Relaxed point defects in Cu3Ge (Pmmn)

Each is one defect in a periodic cell, named by the atoms that it adds and removes. Nearby atoms may have rearranged, and its site needn't be the most stable one. Unless it was free, the lattice is the bulk crystal's, which may come from another functional.

Tl in place of one Ge atom (Cu48Ge15Tl), relaxed in r2SCAN:
64
Lattice="8.3457 -5.2371 0 8.3457 5.2371 0 0 5.2371 9.0547" pbc="T T T"
Cu 9.389 -4.015 0.745
Cu 5.216 1.309 0.729
Cu 13.562 1.309 0.729
Cu 9.389 1.396 0.745
Ge 5.215 -1.309 0.787
Tl 9.389 -1.309 0.773
Ge 13.563 -1.309 0.787
Ge 9.389 3.928 0.783
Cu 3.136 -0.026 1.53
Cu 7.296 2.645 1.53
Cu 11.482 2.645 1.53
Cu 7.296 5.211 1.53
Cu 7.237 -2.667 1.553
Cu 7.237 0.049 1.553
Cu 11.54 0.049 1.553
Cu 3.195 2.57 1.553
Cu 5.196 0.007 3.014
Cu 13.582 0.007 3.014
Cu 5.236 2.611 3.014
Cu 9.389 2.625 3.007
Cu 13.541 2.611 3.014
Cu 9.389 5.231 3.007
Cu 9.389 -2.676 3.069
Cu 9.389 0.057 3.069
Cu 7.305 -1.309 3.762
Ge 3.133 1.306 3.752
Ge 7.299 1.313 3.752
Ge 11.479 1.313 3.752
Cu 3.128 3.928 3.762
Cu 7.308 3.928 3.794
Cu 11.47 3.928 3.794
Ge 7.299 6.543 3.752
Ge 9.389 -1.309 5.316
Cu 5.216 1.309 5.27
Cu 9.389 1.32 5.275
Cu 13.562 1.309 5.27
Ge 5.205 3.928 5.316
Ge 9.389 3.928 5.318
Ge 13.573 3.928 5.316
Cu 9.389 6.536 5.275
Cu 7.31 -0.011 6.049
Cu 3.123 2.629 6.049
Cu 7.287 2.62 6.043
Cu 11.491 2.62 6.043
Cu 3.123 5.226 6.049
Cu 7.287 5.236 6.043
Cu 11.491 5.236 6.043
Cu 7.31 7.867 6.049
Cu 9.389 -0.007 7.52
Cu 5.19 2.602 7.52
Cu 9.389 2.57 7.473
Cu 13.588 2.602 7.52
Cu 5.19 5.254 7.52
Cu 9.389 5.286 7.473
Cu 13.588 5.254 7.52
Cu 9.389 7.863 7.52
Ge 7.309 1.325 8.274
Cu 3.128 3.928 8.31
Cu 7.226 3.928 8.253
Cu 11.552 3.928 8.253
Ge 7.309 6.53 8.274
Ge 11.469 6.53 8.274
Ge 3.123 6.563 8.274
Cu 7.304 9.165 8.31
